Relaxed structures from a DFT study of the reaction Ga (second layer) + Si (top layer) → Ga (top layer) + Si (second layer) (direct exchange between the top two layers; the two bonded atoms swap places directly, with no adatom or vacancy to help) on clean Si(001)-2×1, strained by −3.0% in its plane

They can include metastable forms and reference structures, such as a clean host or a free molecule. Learned potentials proposed many of the starting structures, and made any amorphous part.

A slab (GaH32Si111, net moment 1 μB), relaxed in r2SCAN+rVV10 with the first 64 atoms held:
144
Lattice="14.9135 0 0 0 14.9135 0 0 0 22.5" pbc="T T F"
H 1.864 0.753 6
H 5.593 0.753 6
H 9.321 0.753 6
H 13.049 0.753 6
H 1.864 2.975 6
H 5.593 2.975 6
H 9.321 2.975 6
H 13.049 2.975 6
H 1.864 4.482 6
H 5.593 4.482 6
H 9.321 4.482 6
H 13.049 4.482 6
H 1.864 6.704 6
H 5.593 6.704 6
H 9.321 6.704 6
H 13.049 6.704 6
H 1.864 8.21 6
H 5.593 8.21 6
H 9.321 8.21 6
H 13.049 8.21 6
H 1.864 10.432 6
H 5.593 10.432 6
H 9.321 10.432 6
H 13.049 10.432 6
H 1.864 11.938 6
H 5.593 11.938 6
H 9.321 11.938 6
H 13.049 11.938 6
H 1.864 14.16 6
H 5.593 14.16 6
H 9.321 14.16 6
H 13.049 14.16 6
Si 1.864 1.864 6.993
Si 5.593 1.864 6.993
Si 9.321 1.864 6.993
Si 13.049 1.864 6.993
Si 1.864 5.593 6.993
Si 5.593 5.593 6.993
Si 9.321 5.593 6.993
Si 13.049 5.593 6.993
Si 1.864 9.321 6.993
Si 5.593 9.321 6.993
Si 9.321 9.321 6.993
Si 13.049 9.321 6.993
Si 1.864 13.049 6.993
Si 5.593 13.049 6.993
Si 9.321 13.049 6.993
Si 13.049 13.049 6.993
Si 0 1.864 8.38
Si 3.728 1.864 8.38
Si 7.457 1.864 8.38
Si 11.185 1.864 8.38
Si 0 5.593 8.38
Si 3.728 5.593 8.38
Si 7.457 5.593 8.38
Si 11.185 5.593 8.38
Si 0 9.321 8.38
Si 3.728 9.321 8.38
Si 7.457 9.321 8.38
Si 11.185 9.321 8.38
Si 0 13.049 8.38
Si 3.728 13.049 8.38
Si 7.457 13.049 8.38
Si 11.185 13.049 8.38
Si 3.756 0.002 9.767
Si 3.787 3.728 9.762
Si 7.447 3.737 9.78
Si 11.238 3.735 9.775
Si 14.895 3.725 9.76
Si 11.171 7.446 9.783
Si 3.738 7.462 9.76
Si 7.398 7.452 9.781
Si 14.841 7.456 9.764
Si 3.79 11.191 9.765
Si 7.439 11.186 9.765
Si 11.25 11.187 9.766
Si 14.904 11.187 9.759
Si 7.399 14.912 9.77
Si 11.213 14.904 9.761
Si 14.863 14.911 9.765
Si 1.851 0.005 11.063
Si 1.884 3.723 11.058
Si 9.351 3.744 11.101
Si 9.276 7.365 11.124
Si 1.83 7.464 11.055
Si 1.891 11.185 11.063
Si 9.346 11.172 11.062
Si 9.309 14.871 11.054
Si 5.611 3.745 11.236
Si 13.082 3.718 11.235
Si 13.008 7.446 11.238
Si 5.549 7.469 11.236
Si 5.62 11.215 11.24
Si 13.091 11.192 11.23
Si 13.032 14.902 11.233
Si 5.57 0.026 11.252
Si 9.341 1.83 12.376
Si 1.88 1.865 12.434
Si 1.818 5.595 12.403
Si 1.87 9.322 12.43
Si 9.344 9.282 12.393
Si 1.871 13.052 12.419
Si 9.322 13.021 12.462
Si 9.282 5.546 12.6
Si 5.524 5.61 12.649
Si 13.081 9.325 12.64
Si 13.072 1.847 12.655
Si 5.613 1.897 12.68
Si 13.059 5.578 12.668
Si 5.564 9.349 12.652
Si 13.059 13.046 12.673
Si 5.602 13.078 12.682
Si 7.606 1.849 13.92
Si 11.112 1.921 13.924
Si 3.584 5.491 13.931
Si 7.546 9.427 13.891
Si 11.132 9.43 13.913
Si 0.096 1.74 13.976
Si 3.661 2.012 13.988
Si 11.172 5.384 14.031
Si 0.076 5.708 13.972
Si 0.091 9.201 13.977
Si 3.641 9.462 13.992
Si 11.122 12.897 14.001
Si 3.642 12.958 13.97
Si 0.099 13.167 13.972
Si 7.526 13.296 14.03
Ga 7.291 5.716 14.2
Si 2.746 0.031 14.719
Si 0.988 3.728 14.714
Si 10.397 7.421 14.724
Si 2.722 7.476 14.709
Si 0.996 11.184 14.718
Si 8.509 11.352 14.697
Si 10.189 14.878 14.708
Si 8.471 3.817 14.774
Si 8.152 7.631 15.223
Si 7.999 0.136 15.518
Si 10.696 3.621 15.509
Si 3.188 3.766 15.505
Si 0.522 7.454 15.511
Si 10.693 11.139 15.519
Si 3.197 11.214 15.516
Si 0.544 14.912 15.514

A slab (GaH32Si111, net moment 1 μB), relaxed in r2SCAN+rVV10 with the first 64 atoms held:
144
Lattice="14.9135 0 0 0 14.9135 0 0 0 22.5" pbc="T T F"
H 1.864 0.753 6
H 5.593 0.753 6
H 9.321 0.753 6
H 13.049 0.753 6
H 1.864 2.975 6
H 5.593 2.975 6
H 9.321 2.975 6
H 13.049 2.975 6
H 1.864 4.482 6
H 5.593 4.482 6
H 9.321 4.482 6
H 13.049 4.482 6
H 1.864 6.704 6
H 5.593 6.704 6
H 9.321 6.704 6
H 13.049 6.704 6
H 1.864 8.21 6
H 5.593 8.21 6
H 9.321 8.21 6
H 13.049 8.21 6
H 1.864 10.432 6
H 5.593 10.432 6
H 9.321 10.432 6
H 13.049 10.432 6
H 1.864 11.938 6
H 5.593 11.938 6
H 9.321 11.938 6
H 13.049 11.938 6
H 1.864 14.16 6
H 5.593 14.16 6
H 9.321 14.16 6
H 13.049 14.16 6
Si 1.864 1.864 6.993
Si 5.593 1.864 6.993
Si 9.321 1.864 6.993
Si 13.049 1.864 6.993
Si 1.864 5.593 6.993
Si 5.593 5.593 6.993
Si 9.321 5.593 6.993
Si 13.049 5.593 6.993
Si 1.864 9.321 6.993
Si 5.593 9.321 6.993
Si 9.321 9.321 6.993
Si 13.049 9.321 6.993
Si 1.864 13.049 6.993
Si 5.593 13.049 6.993
Si 9.321 13.049 6.993
Si 13.049 13.049 6.993
Si 0 1.864 8.38
Si 3.728 1.864 8.38
Si 7.457 1.864 8.38
Si 11.185 1.864 8.38
Si 0 5.593 8.38
Si 3.728 5.593 8.38
Si 7.457 5.593 8.38
Si 11.185 5.593 8.38
Si 0 9.321 8.38
Si 3.728 9.321 8.38
Si 7.457 9.321 8.38
Si 11.185 9.321 8.38
Si 0 13.049 8.38
Si 3.728 13.049 8.38
Si 7.457 13.049 8.38
Si 11.185 13.049 8.38
Si 7.429 -0.001 9.76
Si 11.243 0 9.767
Si 14.894 -0.001 9.759
Si 3.745 3.726 9.759
Si 7.405 3.732 9.773
Si 11.202 3.73 9.767
Si 14.854 3.729 9.764
Si 7.456 7.45 9.784
Si 3.795 7.459 9.767
Si 11.237 7.453 9.782
Si 14.9 7.461 9.761
Si 3.749 11.185 9.767
Si 7.401 11.185 9.776
Si 11.2 11.188 9.768
Si 14.853 11.188 9.767
Si 3.778 14.91 9.761
Si 1.88 0 11.061
Si 1.842 3.727 11.06
Si 9.306 3.748 11.081
Si 9.353 7.436 11.12
Si 1.891 7.464 11.06
Si 1.842 11.181 11.063
Si 9.303 11.166 11.081
Si 9.333 14.892 11.054
Si 5.561 3.728 11.232
Si 13.023 3.739 11.236
Si 5.624 7.469 11.244
Si 13.087 7.48 11.235
Si 5.563 11.175 11.247
Si 13.021 11.198 11.238
Si 5.607 14.893 11.229
Si 13.081 14.91 11.234
Si 1.856 1.864 12.426
Si 9.329 1.859 12.393
Si 1.862 5.594 12.413
Si 1.864 9.322 12.436
Si 1.859 13.049 12.42
Si 9.314 13.044 12.439
Si 9.333 5.556 12.526
Si 9.307 9.318 12.465
Si 5.543 1.848 12.638
Si 13.07 1.865 12.647
Si 5.564 5.592 12.652
Si 13.066 5.613 12.651
Si 5.609 9.324 12.693
Si 13.046 9.345 12.669
Si 5.587 13.042 12.676
Si 13.042 13.058 12.677
Si 7.506 1.826 13.896
Si 11.112 1.761 13.918
Si 3.626 1.733 13.983
Si 0.084 1.993 13.98
Si 0.093 5.493 13.958
Si 7.476 5.569 13.978
Si 3.628 5.712 13.967
Si 11.194 5.85 14.042
Si 3.648 9.196 13.98
Si 11.114 9.238 13.993
Si 7.544 9.419 14.006
Si 0.078 9.454 13.98
Si 0.085 12.941 13.971
Si 7.527 12.895 13.995
Si 3.631 13.158 13.97
Si 11.094 13.194 13.988
Si 0.987 0.009 14.719
Si 2.732 3.727 14.71
Si 10.401 3.81 14.67
Si 0.986 7.475 14.718
Si 2.733 11.174 14.719
Si 10.173 11.211 14.725
Si 8.479 14.837 14.719
Ga 8.508 7.476 14.952
Si 8.13 3.686 15.111
Si 10.676 0.047 15.515
Si 0.529 3.748 15.503
Si 3.189 7.452 15.514
Si 0.531 11.198 15.513
Si 7.976 11.174 15.522
Si 3.189 14.9 15.517
Si 10.847 7.543 15.617

A slab (GaH32Si111, net moment 1 μB), relaxed in r2SCAN+rVV10 with the first 64 atoms held:
144
Lattice="14.9135 0 0 0 14.9135 0 0 0 22.5" pbc="T T F"
H 1.864 0.753 6
H 5.593 0.753 6
H 9.321 0.753 6
H 13.049 0.753 6
H 1.864 2.975 6
H 5.593 2.975 6
H 9.321 2.975 6
H 13.049 2.975 6
H 1.864 4.482 6
H 5.593 4.482 6
H 9.321 4.482 6
H 13.049 4.482 6
H 1.864 6.704 6
H 5.593 6.704 6
H 9.321 6.704 6
H 13.049 6.704 6
H 1.864 8.21 6
H 5.593 8.21 6
H 9.321 8.21 6
H 13.049 8.21 6
H 1.864 10.432 6
H 5.593 10.432 6
H 9.321 10.432 6
H 13.049 10.432 6
H 1.864 11.938 6
H 5.593 11.938 6
H 9.321 11.938 6
H 13.049 11.938 6
H 1.864 14.16 6
H 5.593 14.16 6
H 9.321 14.16 6
H 13.049 14.16 6
Si 1.864 1.864 6.993
Si 5.593 1.864 6.993
Si 9.321 1.864 6.993
Si 13.049 1.864 6.993
Si 1.864 5.593 6.993
Si 5.593 5.593 6.993
Si 9.321 5.593 6.993
Si 13.049 5.593 6.993
Si 1.864 9.321 6.993
Si 5.593 9.321 6.993
Si 9.321 9.321 6.993
Si 13.049 9.321 6.993
Si 1.864 13.049 6.993
Si 5.593 13.049 6.993
Si 9.321 13.049 6.993
Si 13.049 13.049 6.993
Si 0 1.864 8.38
Si 3.728 1.864 8.38
Si 7.457 1.864 8.38
Si 11.185 1.864 8.38
Si 0 5.593 8.38
Si 3.728 5.593 8.38
Si 7.457 5.593 8.38
Si 11.185 5.593 8.38
Si 0 9.321 8.38
Si 3.728 9.321 8.38
Si 7.457 9.321 8.38
Si 11.185 9.321 8.38
Si 0 13.049 8.38
Si 3.728 13.049 8.38
Si 7.457 13.049 8.38
Si 11.185 13.049 8.38
Si 7.438 -0.001 9.765
Si 3.739 3.723 9.76
Si 7.397 3.734 9.781
Si 11.172 3.739 9.783
Si 14.841 3.729 9.764
Si 7.447 7.448 9.781
Si 3.787 7.457 9.762
Si 11.237 7.45 9.776
Si 14.895 7.46 9.76
Si 3.757 11.183 9.767
Si 7.399 11.187 9.77
Si 11.214 11.194 9.76
Si 14.863 11.188 9.765
Si 3.791 14.908 9.765
Si 11.25 14.911 9.766
Si 14.904 14.912 9.759
Si 1.891 0.001 11.063
Si 9.346 0.008 11.06
Si 1.83 3.72 11.055
Si 9.276 3.814 11.123
Si 9.351 7.438 11.103
Si 1.884 7.463 11.058
Si 1.851 11.179 11.063
Si 9.31 11.223 11.053
Si 5.549 3.716 11.237
Si 13.009 3.741 11.238
Si 5.61 7.441 11.236
Si 13.082 7.468 11.236
Si 13.032 11.198 11.233
Si 5.62 14.884 11.24
Si 13.091 14.908 11.23
Si 5.571 11.159 11.252
Si 1.869 1.864 12.431
Si 9.343 1.897 12.391
Si 1.818 5.59 12.402
Si 1.881 9.32 12.436
Si 9.343 9.352 12.378
Si 1.872 13.048 12.417
Si 9.323 13.073 12.459
Si 13.081 1.862 12.64
Si 5.524 5.575 12.649
Si 9.285 5.632 12.598
Si 5.566 1.837 12.653
Si 13.059 5.609 12.669
Si 5.613 9.289 12.681
Si 13.074 9.341 12.655
Si 5.603 13.021 12.683
Si 13.06 13.055 12.673
Si 7.547 1.76 13.894
Si 11.13 1.763 13.911
Si 3.583 5.694 13.93
Si 7.606 9.337 13.922
Si 11.115 9.275 13.923
Si 3.642 1.724 13.993
Si 0.09 1.985 13.979
Si 0.077 5.478 13.971
Si 11.173 5.806 14.032
Si 3.663 9.175 13.99
Si 0.096 9.446 13.978
Si 7.529 12.804 14.028
Si 0.1 12.932 13.969
Si 3.642 13.142 13.97
Si 11.123 13.208 14
Ga 7.295 5.469 14.193
Si 0.997 0.002 14.716
Si 2.72 3.71 14.707
Si 10.395 3.771 14.725
Si 0.99 7.457 14.713
Si 2.748 11.156 14.722
Si 10.192 11.23 14.712
Si 8.511 14.749 14.699
Si 8.472 7.37 14.774
Si 8.153 3.557 15.226
Si 10.696 0.054 15.518
Si 0.521 3.732 15.512
Si 3.189 7.419 15.505
Si 10.695 7.57 15.503
Si 8.001 11.052 15.518
Si 0.545 11.189 15.514
Si 3.196 14.885 15.516

A slab (GaH32Si111, net moment 1 μB), relaxed in r2SCAN+rVV10 with the first 64 atoms held:
144
Lattice="14.9135 0 0 0 14.9135 0 0 0 22.5" pbc="T T F"
H 1.864 0.753 6
H 5.593 0.753 6
H 9.321 0.753 6
H 13.049 0.753 6
H 1.864 2.975 6
H 5.593 2.975 6
H 9.321 2.975 6
H 13.049 2.975 6
H 1.864 4.482 6
H 5.593 4.482 6
H 9.321 4.482 6
H 13.049 4.482 6
H 1.864 6.704 6
H 5.593 6.704 6
H 9.321 6.704 6
H 13.049 6.704 6
H 1.864 8.21 6
H 5.593 8.21 6
H 9.321 8.21 6
H 13.049 8.21 6
H 1.864 10.432 6
H 5.593 10.432 6
H 9.321 10.432 6
H 13.049 10.432 6
H 1.864 11.938 6
H 5.593 11.938 6
H 9.321 11.938 6
H 13.049 11.938 6
H 1.864 14.16 6
H 5.593 14.16 6
H 9.321 14.16 6
H 13.049 14.16 6
Si 1.864 1.864 6.993
Si 5.593 1.864 6.993
Si 9.321 1.864 6.993
Si 13.049 1.864 6.993
Si 1.864 5.593 6.993
Si 5.593 5.593 6.993
Si 9.321 5.593 6.993
Si 13.049 5.593 6.993
Si 1.864 9.321 6.993
Si 5.593 9.321 6.993
Si 9.321 9.321 6.993
Si 13.049 9.321 6.993
Si 1.864 13.049 6.993
Si 5.593 13.049 6.993
Si 9.321 13.049 6.993
Si 13.049 13.049 6.993
Si 0 1.864 8.38
Si 3.728 1.864 8.38
Si 7.457 1.864 8.38
Si 11.185 1.864 8.38
Si 0 5.593 8.38
Si 3.728 5.593 8.38
Si 7.457 5.593 8.38
Si 11.185 5.593 8.38
Si 0 9.321 8.38
Si 3.728 9.321 8.38
Si 7.457 9.321 8.38
Si 11.185 9.321 8.38
Si 0 13.049 8.38
Si 3.728 13.049 8.38
Si 7.457 13.049 8.38
Si 11.185 13.049 8.38
Si 7.446 0.001 9.77
Si 11.236 0.001 9.775
Si 3.754 3.728 9.767
Si 7.413 3.728 9.774
Si 11.207 3.728 9.771
Si 14.854 3.728 9.767
Si 3.782 7.462 9.76
Si 7.445 7.456 9.769
Si 11.236 7.455 9.775
Si 14.895 7.46 9.76
Si 3.747 11.185 9.768
Si 7.39 11.185 9.769
Si 11.199 11.185 9.768
Si 14.851 11.185 9.768
Si 3.783 14.908 9.76
Si 14.895 14.911 9.76
Si 1.884 -0.001 11.059
Si 9.341 0.016 11.094
Si 1.846 3.727 11.06
Si 9.31 3.728 11.088
Si 9.34 7.438 11.094
Si 1.884 7.462 11.06
Si 1.839 11.184 11.064
Si 9.29 11.185 11.065
Si 5.577 3.727 11.242
Si 13.029 3.729 11.247
Si 5.612 7.475 11.223
Si 13.081 7.465 11.234
Si 13.019 11.186 11.243
Si 5.613 14.893 11.224
Si 13.082 14.908 11.234
Si 5.562 11.184 11.251
Si 1.865 1.863 12.422
Si 1.865 5.595 12.416
Si 1.864 9.321 12.43
Si 9.316 9.322 12.436
Si 9.318 13.046 12.439
Si 1.865 13.051 12.424
Si 9.352 1.882 12.475
Si 9.352 5.572 12.476
Si 5.565 1.838 12.639
Si 5.564 5.616 12.638
Si 13.061 1.849 12.66
Si 13.061 5.61 12.66
Si 5.596 9.32 12.682
Si 13.053 9.324 12.671
Si 5.597 13.048 12.683
Si 13.052 13.049 12.671
Si 3.639 1.732 13.972
Si 7.487 1.814 13.955
Si 11.141 1.788 13.991
Si 0.09 1.983 13.968
Si 0.092 5.481 13.962
Si 7.486 5.638 13.955
Si 3.636 5.716 13.965
Si 11.142 5.677 13.991
Si 3.642 9.199 13.981
Si 11.103 9.219 13.976
Si 0.086 9.442 13.981
Si 7.54 9.468 14.001
Si 0.089 12.935 13.975
Si 7.541 12.899 14.003
Si 3.639 13.164 13.975
Si 11.106 13.16 13.981
Si 0.993 0.004 14.718
Si 2.747 3.724 14.703
Si 0.993 7.459 14.717
Si 8.52 7.53 14.706
Si 2.737 11.181 14.723
Si 10.192 11.19 14.731
Si 8.522 14.837 14.709
Ga 8.439 3.726 14.944
Si 10.803 3.732 15.216
Si 10.711 0.007 15.502
Si 0.544 3.733 15.497
Si 3.196 7.452 15.516
Si 10.71 7.459 15.499
Si 0.535 11.19 15.513
Si 7.991 11.183 15.547
Si 3.196 14.907 15.516
